Relaxed structures: P-3m1 Nd2O3(0001) on I4/mmm BaO2(110)

7 cells of Nd2O3(0001) on 5 of BaO2(110), with [1-100] along [001]; the film is strained by +2.4% and −0.3% in the plane and −1.4% along its normal. The learned potential PET-MAD placed the film on the substrate, for up to three pairs of terminations. DFT then relaxed up to 6 Å on each side of the interface, with the rest of the substrate held and the rest of the film rigid, and the same atoms of each slab alone.

The interface (35 Ba, 56 Nd and 154 O atoms), relaxed in r2SCAN+rVV10:
245
Lattice="-5.3543 4.2127 0 -10.9636 -8.4255 0 0 0 56" pbc="T T F"
O -13.055 -6.778 7.448
Ba -11.983 -4.216 7.441
Ba -7.648 -4.216 7.441
O -14.075 -2.565 7.448
O -9.741 -2.565 7.448
O -5.406 -2.565 7.448
Ba -8.668 -0.003 7.441
Ba -4.334 -0.004 7.441
O -6.426 1.648 7.448
Ba -5.354 4.209 7.441
O -9.886 -5.864 7.451
O -10.906 -1.651 7.451
O -6.571 -1.651 7.451
O -2.237 -1.651 7.451
O -3.257 2.562 7.451
Ba -9.307 -6.323 10.086
O -11.399 -4.671 10.052
O -7.065 -4.671 10.052
O -12.567 -3.755 10.058
O -8.232 -3.755 10.058
Ba -10.327 -2.11 10.086
Ba -5.992 -2.11 10.086
O -8.085 -0.458 10.052
O -3.75 -0.458 10.052
O -9.252 0.458 10.058
O -4.918 0.458 10.058
O -0.583 0.458 10.058
Ba -7.012 2.102 10.086
Ba -2.678 2.102 10.086
O -4.77 3.755 10.052
O -9.892 -5.859 12.769
Ba -11.983 -4.213 12.769
Ba -7.649 -4.213 12.769
O -14.075 -2.567 12.769
O -9.741 -2.567 12.769
O -5.406 -2.567 12.769
O -10.912 -1.646 12.769
O -6.577 -1.646 12.769
O -2.243 -1.646 12.769
Ba -8.669 0 12.769
Ba -4.334 0 12.769
Ba 0 0 12.769
O -6.426 1.646 12.769
O -2.092 1.646 12.769
O -3.263 2.567 12.769
Ba -9.306 -6.319 15.449
O -11.398 -4.673 15.449
O -7.064 -4.673 15.449
O -12.569 -3.752 15.449
O -8.235 -3.752 15.449
Ba -10.326 -2.106 15.449
Ba -5.992 -2.106 15.449
O -8.083 -0.461 15.449
O -3.749 -0.461 15.449
O -9.254 0.461 15.449
O -4.92 0.461 15.449
O -0.586 0.461 15.449
Ba -7.011 2.106 15.449
Ba -2.677 2.106 15.449
O -4.769 3.752 15.449
O -9.892 -5.859 18.129
Ba -11.983 -4.213 18.129
Ba -7.649 -4.213 18.129
O -14.075 -2.567 18.129
O -9.741 -2.567 18.129
O -5.406 -2.567 18.129
O -10.912 -1.646 18.129
O -6.577 -1.646 18.129
O -2.243 -1.646 18.129
Ba -8.669 0 18.129
Ba -4.334 0 18.129
Ba 0 0 18.129
O -6.426 1.646 18.129
O -2.092 1.646 18.129
O -3.263 2.567 18.129
Ba -9.294 -6.355 20.786
Ba -13.602 -6.323 20.79
O -7.054 -4.626 20.832
O -8.215 -3.711 20.812
Ba -6.008 -2.093 20.756
O -3.793 -0.482 20.829
O -8.1 -0.45 20.765
O -4.956 0.431 20.811
O -9.263 0.466 20.779
Ba -7 2.147 20.849
O -4.762 3.744 20.85
O -11.388 -4.676 20.855
O -12.549 -3.759 20.881
Ba -10.364 -2.125 20.854
O -0.573 0.444 20.876
O -9.79 -5.971 23.282
O -14.106 -5.923 23.281
Ba -8.66 -0.002 23.385
Ba -7.776 -4.26 23.528
O -9.802 -2.507 23.504
O -2.391 -1.728 23.485
O -10.863 -1.475 23.501
Ba -4.318 0.135 23.528
O -6.496 1.691 23.497
Ba -16.295 -4.215 23.647
Ba -11.973 -4.242 23.653
O -13.048 -6.777 23.867
O -14.072 -2.577 23.894
O -6.459 -1.74 23.911
O -5.412 -2.562 24.611
O -8.806 0.109 25.916
O -10.461 -6.01 26.024
O -14.208 -5.279 26.035
O -11.733 -2.704 26.043
O -1.414 -0.604 26.038
O -7.753 -3.545 26.093
O -5.014 -0.057 26.093
Nd -6.935 -1.368 26.282
Nd -3.373 -1.811 26.476
Nd -11.016 -0.516 26.467
Nd -12.541 -6.764 26.634
Nd -13.978 -3.07 26.621
Nd -9.964 -3.95 26.907
Nd -5.142 2.186 26.904
O -5.406 -2.569 27.861
O -9.759 -1.784 28.131
O -7.194 1.477 28.133
O -8.264 -5.462 28.25
O -11.937 -4.793 28.294
O -15.759 -4.119 28.287
O -3.27 0.877 28.255
Nd -7.766 -3.233 29.627
Nd -11.669 -2.56 29.648
Nd -5.318 -0.121 29.626
Nd -9.212 0.422 29.563
Nd -10.164 -6.202 29.673
Nd -13.96 -5.52 29.673
Nd -1.539 -0.7 29.65
O -7.426 -0.983 30.142
O -5.984 -4.524 30.25
O -12.244 -6.954 30.339
O -9.846 -3.919 30.261
O -13.719 -3.323 30.337
O -3.646 -1.553 30.251
O -5.14 2.062 30.26
O -10.112 -6.178 32.02
O -13.973 -5.576 32.02
O -7.744 -3.169 32.02
O -11.605 -2.567 32.02
O -1.516 -0.761 32.02
O -5.377 -0.16 32.02
O -9.238 0.442 32.02
Nd -12.21 -6.962 32.64
Nd -5.982 -4.555 32.64
Nd -9.842 -3.953 32.64
Nd -13.703 -3.351 32.64
Nd -3.614 -1.546 32.64
Nd -7.475 -0.944 32.64
Nd -5.107 2.065 32.64
O -8.043 -5.37 34.093
O -11.904 -4.769 34.093
O -15.765 -4.167 34.093
O -5.675 -2.361 34.093
O -9.536 -1.76 34.093
O -3.308 0.648 34.093
O -7.169 1.25 34.093
Nd -10.102 -6.184 35.546
Nd -13.963 -5.582 35.546
Nd -7.734 -3.175 35.546
Nd -11.595 -2.573 35.546
Nd -1.506 -0.767 35.546
Nd -5.367 -0.166 35.546
Nd -9.228 0.436 35.546
O -12.201 -6.968 36.169
O -5.972 -4.561 36.169
O -9.833 -3.959 36.169
O -13.694 -3.357 36.169
O -3.605 -1.552 36.169
O -7.466 -0.95 36.169
O -5.098 2.059 36.169
O -10.112 -6.178 37.922
O -13.973 -5.576 37.922
O -7.744 -3.169 37.922
O -11.605 -2.567 37.922
O -1.516 -0.761 37.922
O -5.377 -0.16 37.922
O -9.238 0.442 37.922
Nd -12.21 -6.962 38.542
Nd -5.982 -4.555 38.542
Nd -9.842 -3.953 38.542
Nd -13.703 -3.351 38.542
Nd -3.614 -1.546 38.542
Nd -7.475 -0.944 38.542
Nd -5.107 2.065 38.542
O -8.043 -5.37 39.996
O -11.904 -4.769 39.996
O -15.765 -4.167 39.996
O -5.675 -2.361 39.996
O -9.536 -1.76 39.996
O -3.308 0.648 39.996
O -7.169 1.25 39.996
Nd -10.102 -6.184 41.449
Nd -13.963 -5.582 41.449
Nd -7.734 -3.175 41.449
Nd -11.595 -2.573 41.449
Nd -1.506 -0.767 41.449
Nd -5.367 -0.166 41.449
Nd -9.228 0.436 41.449
O -12.201 -6.968 42.072
O -5.972 -4.561 42.072
O -9.833 -3.959 42.072
O -13.694 -3.357 42.072
O -3.605 -1.552 42.072
O -7.466 -0.95 42.072
O -5.098 2.059 42.072
O -10.097 -6.186 43.888
O -13.958 -5.584 43.888
O -7.729 -3.177 43.888
O -11.59 -2.575 43.888
O -1.501 -0.77 43.888
O -5.362 -0.168 43.888
O -9.223 0.434 43.888
Nd -12.198 -6.973 44.565
Nd -5.97 -4.566 44.565
Nd -9.831 -3.964 44.565
Nd -13.692 -3.362 44.565
Nd -3.602 -1.556 44.565
Nd -7.463 -0.955 44.565
Nd -5.096 2.054 44.565
O -8.01 -5.386 46.081
O -11.871 -4.784 46.081
O -15.732 -4.182 46.081
O -5.643 -2.376 46.081
O -9.503 -1.775 46.081
O -3.275 0.633 46.081
O -7.136 1.235 46.081
Nd -10.044 -6.226 47.635
Nd -13.905 -5.624 47.635
Nd -7.676 -3.217 47.635
Nd -11.537 -2.615 47.635
Nd -1.448 -0.81 47.635
Nd -5.309 -0.208 47.635
Nd -9.17 0.394 47.635
O -12.138 -7.014 48.29
O -9.77 -4.005 48.29
O -13.631 -3.403 48.29
O -3.542 -1.597 48.29
O -7.403 -0.995 48.29
O -11.264 -0.394 48.29
O -5.035 2.014 48.29

The strained slab of P-3m1 Nd2O3(0001) alone (56 Nd and 84 O atoms), relaxed in r2SCAN+rVV10:
140
Lattice="-5.3543 4.2127 0 -10.9636 -8.4255 0 0 0 35.84" pbc="T T F"
O -10.184 -6.123 6.959
O -14.046 -5.52 6.974
O -7.816 -3.114 6.97
O -11.678 -2.512 6.975
O -1.588 -0.707 6.968
O -5.449 -0.104 6.97
O -9.31 0.497 6.966
Nd -12.284 -6.905 7.58
Nd -6.057 -4.497 7.582
Nd -9.918 -3.899 7.581
Nd -13.784 -3.291 7.58
Nd -3.69 -1.489 7.581
Nd -7.553 -0.886 7.581
Nd -5.185 2.122 7.582
O -8.079 -5.347 9.067
O -11.924 -4.754 9.071
O -15.796 -4.138 9.066
O -5.702 -2.341 9.069
O -9.564 -1.735 9.069
O -3.336 0.668 9.07
O -7.2 1.272 9.068
Nd -10.119 -6.174 10.522
Nd -13.977 -5.575 10.522
Nd -7.75 -3.166 10.522
Nd -11.61 -2.565 10.521
Nd -1.522 -0.758 10.522
Nd -5.382 -0.157 10.522
Nd -9.243 0.445 10.522
O -12.217 -6.961 11.147
O -5.988 -4.554 11.144
O -9.848 -3.95 11.147
O -13.708 -3.35 11.143
O -3.62 -1.544 11.146
O -7.48 -0.942 11.145
O -5.112 2.068 11.143
O -10.107 -6.183 12.9
O -13.968 -5.581 12.9
O -7.74 -3.174 12.9
O -11.601 -2.572 12.9
O -1.511 -0.767 12.9
O -5.372 -0.165 12.9
O -9.233 0.437 12.9
Nd -12.206 -6.968 13.519
Nd -5.977 -4.56 13.519
Nd -9.838 -3.959 13.519
Nd -13.699 -3.357 13.519
Nd -3.61 -1.551 13.519
Nd -7.471 -0.949 13.519
Nd -5.103 2.06 13.519
O -8.039 -5.376 14.973
O -11.899 -4.774 14.973
O -15.76 -4.172 14.973
O -5.671 -2.367 14.973
O -9.532 -1.765 14.973
O -3.304 0.643 14.973
O -7.164 1.244 14.973
Nd -10.097 -6.189 16.426
Nd -13.958 -5.587 16.426
Nd -7.73 -3.18 16.426
Nd -11.591 -2.578 16.426
Nd -1.501 -0.773 16.426
Nd -5.362 -0.171 16.426
Nd -9.223 0.431 16.426
O -12.196 -6.973 17.049
O -5.968 -4.566 17.049
O -9.829 -3.964 17.049
O -13.69 -3.362 17.049
O -3.6 -1.557 17.049
O -7.461 -0.955 17.049
O -5.094 2.054 17.049
O -10.107 -6.183 18.802
O -13.968 -5.581 18.802
O -7.74 -3.174 18.802
O -11.601 -2.572 18.802
O -1.511 -0.767 18.802
O -5.372 -0.165 18.802
O -9.233 0.437 18.802
Nd -12.206 -6.968 19.422
Nd -5.977 -4.56 19.422
Nd -9.838 -3.959 19.422
Nd -13.699 -3.357 19.422
Nd -3.61 -1.551 19.422
Nd -7.471 -0.949 19.422
Nd -5.103 2.06 19.422
O -8.039 -5.376 20.876
O -11.899 -4.774 20.876
O -15.76 -4.172 20.876
O -5.671 -2.367 20.876
O -9.532 -1.765 20.876
O -3.304 0.643 20.876
O -7.164 1.244 20.876
Nd -10.097 -6.189 22.328
Nd -13.958 -5.587 22.328
Nd -7.73 -3.18 22.328
Nd -11.591 -2.578 22.328
Nd -1.501 -0.773 22.328
Nd -5.362 -0.171 22.328
Nd -9.223 0.431 22.328
O -12.196 -6.973 22.951
O -5.968 -4.566 22.951
O -9.829 -3.964 22.951
O -13.69 -3.362 22.951
O -3.6 -1.557 22.951
O -7.461 -0.955 22.951
O -5.094 2.054 22.951
O -10.093 -6.191 24.768
O -13.954 -5.59 24.768
O -7.725 -3.182 24.768
O -11.586 -2.58 24.768
O -1.496 -0.775 24.768
O -5.357 -0.173 24.768
O -9.218 0.429 24.768
Nd -12.194 -6.978 25.444
Nd -5.965 -4.571 25.444
Nd -9.826 -3.969 25.444
Nd -13.687 -3.367 25.444
Nd -3.598 -1.562 25.444
Nd -7.459 -0.96 25.444
Nd -5.091 2.049 25.444
O -8.006 -5.391 26.961
O -11.867 -4.789 26.961
O -15.727 -4.187 26.961
O -5.638 -2.382 26.961
O -9.499 -1.78 26.961
O -3.27 0.627 26.961
O -7.131 1.229 26.961
Nd -10.04 -6.231 28.515
Nd -13.9 -5.63 28.515
Nd -7.672 -3.222 28.515
Nd -11.533 -2.62 28.515
Nd -1.444 -0.815 28.515
Nd -5.304 -0.213 28.515
Nd -9.165 0.389 28.515
O -12.133 -7.019 29.17
O -9.766 -4.01 29.17
O -13.627 -3.408 29.17
O -3.538 -1.603 29.17
O -7.398 -1.001 29.17
O -11.259 -0.399 29.17
O -5.031 2.008 29.17
